Relaxed structures from a DFT study of O2 adsorbed on Ru(0001) precovered with 5.9 O per nm²

They can include metastable forms and reference structures, such as a clean host or a free molecule. Learned potentials proposed many of the starting structures, and made any amorphous part.

A slab (O8Ru64), relaxed in rev-vdW-DF2 with the first 32 atoms held:
72
Lattice="10.8425 0 0 -5.4212 9.3898 0 0 0 22.5" pbc="T T F"
Ru 0 1.565 6
Ru 2.711 1.565 6
Ru 5.421 1.565 6
Ru 8.132 1.565 6
Ru -1.355 3.912 6
Ru 1.355 3.912 6
Ru 4.066 3.912 6
Ru 6.777 3.912 6
Ru -2.711 6.26 6
Ru 0 6.26 6
Ru 2.711 6.26 6
Ru 5.421 6.26 6
Ru -4.066 8.607 6
Ru -1.355 8.607 6
Ru 1.355 8.607 6
Ru 4.066 8.607 6
Ru 1.355 0.783 8.138
Ru 4.066 0.783 8.138
Ru 6.777 0.783 8.138
Ru 9.487 0.783 8.138
Ru 0 3.13 8.138
Ru 2.711 3.13 8.138
Ru 5.421 3.13 8.138
Ru 8.132 3.13 8.138
Ru -1.355 5.477 8.138
Ru 1.355 5.477 8.138
Ru 4.066 5.477 8.138
Ru 6.777 5.477 8.138
Ru -2.711 7.825 8.138
Ru 0 7.825 8.138
Ru 2.711 7.825 8.138
Ru 5.421 7.825 8.138
Ru 2.716 1.541 10.259
Ru 8.136 1.54 10.284
Ru 0.01 1.56 10.257
Ru 5.421 1.559 10.25
Ru -1.355 3.93 10.274
Ru 1.349 3.93 10.289
Ru 4.074 3.93 10.299
Ru 6.768 3.933 10.281
Ru 0.005 6.234 10.27
Ru 2.72 6.245 10.254
Ru 5.424 6.239 10.256
Ru -2.713 6.252 10.255
Ru -4.061 8.629 10.305
Ru -1.36 8.628 10.283
Ru 1.362 8.622 10.274
Ru 4.058 8.624 10.292
Ru 8.122 3.149 12.301
Ru -0.003 7.836 12.339
Ru 1.374 0.734 12.443
Ru 4.035 0.748 12.44
Ru 6.867 0.75 12.385
Ru 9.408 0.738 12.39
Ru -0.034 3.169 12.351
Ru 2.716 3.174 12.37
Ru 5.452 3.179 12.364
Ru -1.279 5.432 12.444
Ru 1.289 5.423 12.45
Ru 4.086 5.426 12.436
Ru 6.745 5.436 12.43
Ru -2.699 7.889 12.367
Ru 2.7 7.924 12.38
Ru 5.427 7.873 12.371
O 2.69 6.324 13.549
O -0.096 1.585 13.575
O 5.519 1.582 13.564
O 2.71 1.674 13.644
O -2.689 6.308 13.551
O 5.418 6.347 13.635
O 0.002 5.769 14.065
O -0.003 7.219 14.218

A slab (O8Ru64), relaxed in rev-vdW-DF2 with the first 32 atoms held:
72
Lattice="10.8425 0 0 -5.4212 9.3898 0 0 0 22.5" pbc="T T F"
Ru 0 1.565 6
Ru 2.711 1.565 6
Ru 5.421 1.565 6
Ru 8.132 1.565 6
Ru -1.355 3.912 6
Ru 1.355 3.912 6
Ru 4.066 3.912 6
Ru 6.777 3.912 6
Ru -2.711 6.26 6
Ru 0 6.26 6
Ru 2.711 6.26 6
Ru 5.421 6.26 6
Ru -4.066 8.607 6
Ru -1.355 8.607 6
Ru 1.355 8.607 6
Ru 4.066 8.607 6
Ru 1.355 0.783 8.138
Ru 4.066 0.783 8.138
Ru 6.777 0.783 8.138
Ru 9.487 0.783 8.138
Ru 0 3.13 8.138
Ru 2.711 3.13 8.138
Ru 5.421 3.13 8.138
Ru 8.132 3.13 8.138
Ru -1.355 5.477 8.138
Ru 1.355 5.477 8.138
Ru 4.066 5.477 8.138
Ru 6.777 5.477 8.138
Ru -2.711 7.825 8.138
Ru 0 7.825 8.138
Ru 2.711 7.825 8.138
Ru 5.421 7.825 8.138
Ru -2.706 6.254 10.244
Ru 2.716 6.255 10.245
Ru 2.715 1.542 10.257
Ru 5.426 1.546 10.26
Ru 8.135 1.543 10.258
Ru 0.003 1.556 10.267
Ru -1.362 3.934 10.285
Ru 1.361 3.935 10.286
Ru 4.069 3.928 10.285
Ru 6.774 3.928 10.285
Ru 0.003 6.235 10.271
Ru 5.424 6.236 10.289
Ru -4.056 8.625 10.29
Ru -1.371 8.622 10.285
Ru 1.368 8.62 10.285
Ru 4.052 8.628 10.29
Ru -0.002 7.844 12.345
Ru 5.418 7.856 12.309
Ru 1.376 0.737 12.437
Ru 4.048 0.742 12.435
Ru 6.801 0.74 12.434
Ru 9.472 0.738 12.442
Ru -0.001 3.178 12.351
Ru 2.711 3.162 12.361
Ru 5.421 3.225 12.382
Ru 8.129 3.165 12.364
Ru -1.285 5.426 12.448
Ru 1.289 5.433 12.448
Ru 4.153 5.43 12.391
Ru 6.695 5.434 12.389
Ru -2.731 7.877 12.364
Ru 2.725 7.879 12.365
O -2.779 6.28 13.537
O 2.786 6.278 13.536
O 0.006 1.618 13.598
O 2.719 1.635 13.627
O 5.427 1.622 13.582
O 8.133 1.639 13.628
O 0.007 5.79 14.074
O -0.007 7.234 14.227

A slab (O8Ru64), relaxed in rev-vdW-DF2 with the first 32 atoms held:
72
Lattice="10.8425 0 0 -5.4212 9.3898 0 0 0 22.5" pbc="T T F"
Ru 0 1.565 6
Ru 2.711 1.565 6
Ru 5.421 1.565 6
Ru 8.132 1.565 6
Ru -1.355 3.912 6
Ru 1.355 3.912 6
Ru 4.066 3.912 6
Ru 6.777 3.912 6
Ru -2.711 6.26 6
Ru 0 6.26 6
Ru 2.711 6.26 6
Ru 5.421 6.26 6
Ru -4.066 8.607 6
Ru -1.355 8.607 6
Ru 1.355 8.607 6
Ru 4.066 8.607 6
Ru 1.355 0.783 8.138
Ru 4.066 0.783 8.138
Ru 6.777 0.783 8.138
Ru 9.487 0.783 8.138
Ru 0 3.13 8.138
Ru 2.711 3.13 8.138
Ru 5.421 3.13 8.138
Ru 8.132 3.13 8.138
Ru -1.355 5.477 8.138
Ru 1.355 5.477 8.138
Ru 4.066 5.477 8.138
Ru 6.777 5.477 8.138
Ru -2.711 7.825 8.138
Ru 0 7.825 8.138
Ru 2.711 7.825 8.138
Ru 5.421 7.825 8.138
Ru 8.137 1.546 10.254
Ru -0.003 1.561 10.253
Ru 2.711 1.553 10.281
Ru 5.435 1.554 10.253
Ru -1.341 3.934 10.305
Ru 1.346 3.927 10.285
Ru 4.084 3.931 10.261
Ru 6.758 3.908 10.29
Ru -2.705 6.244 10.253
Ru -0.008 6.246 10.261
Ru 5.416 6.249 10.283
Ru 2.717 6.259 10.256
Ru -4.053 8.624 10.278
Ru -1.374 8.61 10.289
Ru 1.369 8.624 10.302
Ru 4.057 8.63 10.28
Ru 2.71 3.157 12.345
Ru 5.407 7.855 12.3
Ru 1.44 0.746 12.384
Ru 3.984 0.719 12.377
Ru 6.811 0.732 12.431
Ru 9.451 0.747 12.438
Ru 0.03 3.185 12.375
Ru 5.391 3.216 12.432
Ru 8.138 3.18 12.371
Ru -1.348 5.431 12.446
Ru 1.299 5.46 12.424
Ru 4.153 5.459 12.438
Ru 6.737 5.453 12.36
Ru -2.752 7.921 12.387
Ru -0.001 7.877 12.373
Ru 2.736 7.885 12.366
O 5.345 1.514 13.545
O 0.095 1.585 13.562
O 8.135 1.679 13.649
O -2.807 6.309 13.573
O 2.738 6.325 13.557
O -0.025 6.37 13.644
O 4.502 4.169 14.071
O 3.229 3.468 14.221

A slab (O8Ru64), relaxed in rev-vdW-DF2 with the first 32 atoms held:
72
Lattice="10.8425 0 0 -5.4212 9.3898 0 0 0 22.5" pbc="T T F"
Ru 0 1.565 6
Ru 2.711 1.565 6
Ru 5.421 1.565 6
Ru 8.132 1.565 6
Ru -1.355 3.912 6
Ru 1.355 3.912 6
Ru 4.066 3.912 6
Ru 6.777 3.912 6
Ru -2.711 6.26 6
Ru 0 6.26 6
Ru 2.711 6.26 6
Ru 5.421 6.26 6
Ru -4.066 8.607 6
Ru -1.355 8.607 6
Ru 1.355 8.607 6
Ru 4.066 8.607 6
Ru 1.355 0.783 8.138
Ru 4.066 0.783 8.138
Ru 6.777 0.783 8.138
Ru 9.487 0.783 8.138
Ru 0 3.13 8.138
Ru 2.711 3.13 8.138
Ru 5.421 3.13 8.138
Ru 8.132 3.13 8.138
Ru -1.355 5.477 8.138
Ru 1.355 5.477 8.138
Ru 4.066 5.477 8.138
Ru 6.777 5.477 8.138
Ru -2.711 7.825 8.138
Ru 0 7.825 8.138
Ru 2.711 7.825 8.138
Ru 5.421 7.825 8.138
Ru 0.002 1.547 10.291
Ru 2.722 1.552 10.251
Ru 5.424 1.551 10.255
Ru 8.132 1.553 10.252
Ru -1.371 3.929 10.274
Ru 1.368 3.93 10.274
Ru 4.051 3.929 10.3
Ru 6.788 3.929 10.301
Ru 0.003 6.239 10.272
Ru 5.424 6.231 10.258
Ru -2.713 6.252 10.252
Ru 2.72 6.252 10.251
Ru -4.063 8.616 10.289
Ru -1.361 8.629 10.285
Ru 1.357 8.627 10.286
Ru 4.063 8.621 10.29
Ru -0.002 3.16 12.293
Ru 1.275 0.737 12.392
Ru 4.071 0.743 12.431
Ru 6.777 0.746 12.428
Ru 9.574 0.734 12.397
Ru 2.684 3.176 12.365
Ru 5.419 3.177 12.372
Ru 8.154 3.176 12.367
Ru -1.293 5.432 12.446
Ru 1.297 5.435 12.446
Ru 4.082 5.426 12.436
Ru 6.766 5.429 12.435
Ru -0.001 7.847 12.351
Ru -2.696 7.883 12.364
Ru 2.693 7.881 12.363
Ru 5.421 7.917 12.392
O 2.618 1.599 13.567
O 5.426 1.642 13.628
O 8.235 1.597 13.568
O -2.692 6.314 13.565
O 2.7 6.311 13.564
O 5.426 6.349 13.616
O 0.006 5.756 14.053
O -0.001 7.208 14.221
